Relaxed structures: P4/mmm MnGa(001) on I41/amd TiO2(112)

4 cells of MnGa(001) on 1 of TiO2(112), with [010] along [1-10]; the film is strained by −1.3% and −3.2% in the plane and +2.5% along its normal. The learned potential PET-MAD placed the film on the substrate, for up to three pairs of terminations. DFT then relaxed up to 6 Å on each side of the interface, with the rest of the substrate held and the rest of the film rigid, and the same atoms of each slab alone.

The interface (16 Ga, 16 Mn, 32 O and 16 Ti atoms), relaxed in r2SCAN+rVV10:
80
Lattice="5.3533 0 0 0 5.4594 0 0 0 46.08" pbc="T T F"
O 5.276 2.22 6.582
O 4.09 4.95 6.584
Ti 4.228 1.005 7.569
Ti 5.136 3.733 7.569
O 0.067 0.151 8.562
O 3.947 2.88 8.564
O 2.679 0.786 8.824
O 1.334 3.515 8.826
Ti 1.419 5.182 9.848
Ti 2.595 2.453 9.851
O 1.326 1.464 10.817
O 2.688 4.193 10.818
O 3.99 2.121 11.201
O 0.023 4.851 11.2
Ti 0 1.102 12.163
Ti 4.015 3.832 12.163
O 4.015 0.102 13.136
O 0 2.831 13.136
O 1.338 0.79 13.523
O 2.677 3.52 13.523
Ti 1.338 2.519 14.496
Ti 2.677 5.249 14.496
O 2.677 1.519 15.468
O 1.338 4.249 15.468
O 0 2.208 15.856
O 4.015 4.937 15.856
Ti 4.015 1.207 16.828
Ti 0 3.937 16.828
O 0 0.207 17.801
O 4.015 2.937 17.801
O 2.677 0.895 18.189
O 1.338 3.625 18.189
Ti 2.677 2.625 19.161
Ti 1.338 5.354 19.161
O 1.303 1.633 20.126
O 2.719 4.363 20.12
O 3.998 2.273 20.572
O 0.024 5.003 20.574
Ti 0.01 1.271 21.488
Ti 4.007 3.997 21.485
O 4.17 0.205 22.649
O 1.457 1.024 22.739
O 5.201 2.934 22.653
O 2.553 3.755 22.727
Ti 2.671 0.001 23.743
Ti 1.351 2.73 23.75
O 2.199 1.482 25.003
O 1.867 4.207 25.01
Mn 0.778 1.42 26.474
Mn 3.491 1.381 26.452
Mn 0.607 4.106 26.483
Mn 3.315 4.141 26.451
Ga 2.045 0.035 28.315
Ga 4.72 0.037 28.301
Ga 2.051 2.766 28.319
Ga 4.719 2.764 28.307
Mn 0.703 4.132 30.15
Mn 0.719 1.4 30.16
Mn 3.387 1.4 30.153
Mn 3.371 4.131 30.162
Ga 2.045 0.036 32
Ga 4.722 0.036 32
Ga 2.045 2.766 32
Ga 4.722 2.766 32
Mn 0.707 1.401 33.866
Mn 3.384 1.401 33.866
Mn 0.707 4.131 33.866
Mn 3.384 4.131 33.866
Ga 2.045 0.036 35.732
Ga 4.722 0.036 35.732
Ga 2.045 2.766 35.732
Ga 4.722 2.766 35.732
Mn 0.707 1.401 37.599
Mn 3.384 1.401 37.599
Mn 0.707 4.131 37.599
Mn 3.384 4.131 37.599
Ga 2.045 0.036 39.465
Ga 4.722 0.036 39.465
Ga 2.045 2.766 39.465
Ga 4.722 2.766 39.465

The strained slab of P4/mmm MnGa(001) alone (16 Ga and 16 Mn atoms), relaxed in r2SCAN+rVV10:
32
Lattice="5.3533 0 0 0 5.4594 0 0 0 26.88" pbc="T T F"
Mn 0.876 1.443 6.914
Mn 3.552 1.443 6.914
Mn 0.876 4.173 6.914
Mn 3.552 4.173 6.914
Ga 2.214 0.079 8.793
Ga 4.891 0.079 8.793
Ga 2.214 2.808 8.793
Ga 4.891 2.808 8.793
Mn 0.876 1.443 10.649
Mn 3.552 1.443 10.649
Mn 0.876 4.173 10.649
Mn 3.552 4.173 10.649
Ga 2.214 0.079 12.507
Ga 4.891 0.079 12.507
Ga 2.214 2.808 12.507
Ga 4.891 2.808 12.507
Mn 0.876 1.443 14.373
Mn 3.552 1.443 14.373
Mn 0.876 4.173 14.373
Mn 3.552 4.173 14.373
Ga 2.214 0.079 16.239
Ga 4.891 0.079 16.239
Ga 2.214 2.808 16.239
Ga 4.891 2.808 16.239
Mn 0.876 1.443 18.106
Mn 3.552 1.443 18.106
Mn 0.876 4.173 18.106
Mn 3.552 4.173 18.106
Ga 2.214 0.079 19.972
Ga 4.891 0.079 19.972
Ga 2.214 2.808 19.972
Ga 4.891 2.808 19.972
